Relaxed structures: P63/mmc Er(10-10) on I4/mmm Ba2ZrS4(001)

4 cells of Er(10-10) on 3 of Ba2ZrS4(001), with [1-210] along [1-10]; the film is strained by −1.8% and −4.7% in the plane and +1.9% along its normal. The learned potential PET-MAD placed the film on the substrate, for up to three pairs of terminations. DFT then relaxed up to 6 Å on each side of the interface, with the rest of the substrate held and the rest of the film rigid, and the same atoms of each slab alone.

The interface (Ba18Er32S36Zr9), relaxed in r2SCAN+rVV10:
95
Lattice="4.9585 4.9585 0 -9.917 4.9585 0 0 0 48" pbc="T T F"
S -4.964 4.953 6.951
S -0.006 4.953 6.951
S 4.952 4.953 6.951
Ba -2.472 2.478 7.386
Ba -7.431 7.436 7.386
Ba -2.472 7.436 7.386
S -4.952 2.476 9.525
S 0.006 2.477 9.525
Zr -9.914 4.956 9.489
S -7.437 4.956 9.524
Zr -4.955 4.956 9.489
S -2.478 4.956 9.524
Zr 0.003 4.956 9.489
S 2.48 4.956 9.524
S -4.952 7.435 9.525
Ba -2.479 2.479 11.761
Ba 2.479 2.479 11.761
Ba -2.479 7.438 11.761
S 0 0 12.103
S -4.958 4.958 12.103
S 0 4.958 12.103
S -2.479 2.479 14.827
S 2.479 2.479 14.827
S -2.479 7.438 14.827
Ba 0 0 15.17
Ba -4.958 4.958 15.17
Ba 0 4.958 15.17
S -4.958 2.479 17.406
Zr -2.479 2.479 17.406
S 0 2.479 17.406
Zr 2.479 2.479 17.406
S -7.438 4.958 17.406
S -2.479 4.958 17.406
S 2.479 4.958 17.406
S -4.958 7.438 17.406
Zr -2.479 7.438 17.406
Ba 0 0 19.642
Ba -4.958 4.958 19.642
Ba 0 4.958 19.642
S -2.479 2.479 19.985
S 2.479 2.479 19.985
S -2.479 7.438 19.985
S 0 0 22.709
S -4.958 4.958 22.709
S 0 4.958 22.709
Ba -2.479 2.479 23.052
Ba 2.479 2.479 23.052
Ba -2.479 7.438 23.052
Zr -0.026 0.028 25.137
Zr 0.029 4.931 25.14
Zr -4.959 4.961 25.221
S 0 2.48 25.395
S -7.462 4.958 25.379
S -2.455 4.958 25.371
S 2.481 4.959 25.389
S 0.002 7.415 25.366
S -4.958 7.464 25.378
Ba -2.467 7.428 27.213
Ba -2.597 2.593 27.419
Ba -7.331 7.329 27.424
S -4.957 4.966 28.021
S -0.372 0.394 28.444
S 0.369 4.611 28.429
Er -0.008 2.508 30.148
Er 2.473 4.981 30.149
Er -6.106 3.847 30.281
Er -3.826 6.117 30.282
Er -0.633 5.616 31.103
Er -4.34 9.313 31.096
Er -3.057 3.072 31.557
Er -6.874 6.893 31.56
Er -1.162 1.181 33.283
Er 1.147 3.829 33.282
Er -4.965 4.983 33.33
Er -2.488 7.464 33.251
Er -1.884 4.361 34.412
Er -8.047 5.608 34.412
Er 0.616 6.864 34.413
Er -5.59 8.063 34.414
Er -0.007 2.505 36.468
Er -6.205 3.745 36.468
Er 2.472 4.984 36.468
Er -3.726 6.224 36.468
Er -3.107 3.126 37.62
Er -0.628 5.605 37.62
Er -6.826 6.845 37.62
Er -4.347 9.324 37.62
Er -1.248 1.264 39.582
Er 1.231 3.743 39.582
Er -4.967 4.983 39.582
Er -2.488 7.462 39.582
Er -1.87 4.366 40.808
Er -8.068 5.606 40.808
Er 0.609 6.845 40.808
Er -5.589 8.085 40.808

The strained slab of P63/mmc Er(10-10) alone (Er32), relaxed in r2SCAN+rVV10:
32
Lattice="4.9585 4.9585 0 -9.917 4.9585 0 0 0 24" pbc="T T F"
Er -0.007 2.51 6.813
Er -6.205 3.749 6.813
Er 2.472 4.989 6.813
Er -3.726 6.229 6.813
Er -3.106 3.129 8.009
Er -0.627 5.609 8.009
Er -6.825 6.848 8.009
Er -4.346 9.327 8.009
Er -1.247 1.27 9.854
Er 1.233 3.749 9.854
Er -4.965 4.989 9.854
Er -2.486 7.468 9.854
Er -1.866 4.369 10.99
Er -8.064 5.609 10.99
Er 0.613 6.848 10.99
Er -5.585 8.088 10.99
Er -0.008 2.509 13.08
Er -6.206 3.749 13.08
Er 2.471 4.988 13.08
Er -3.727 6.228 13.08
Er -3.108 3.13 14.231
Er -0.629 5.609 14.231
Er -6.827 6.849 14.231
Er -4.348 9.328 14.231
Er -1.249 1.268 16.194
Er 1.23 3.747 16.194
Er -4.968 4.987 16.194
Er -2.488 7.466 16.194
Er -1.871 4.37 17.419
Er -8.069 5.61 17.419
Er 0.608 6.849 17.419
Er -5.59 8.089 17.419
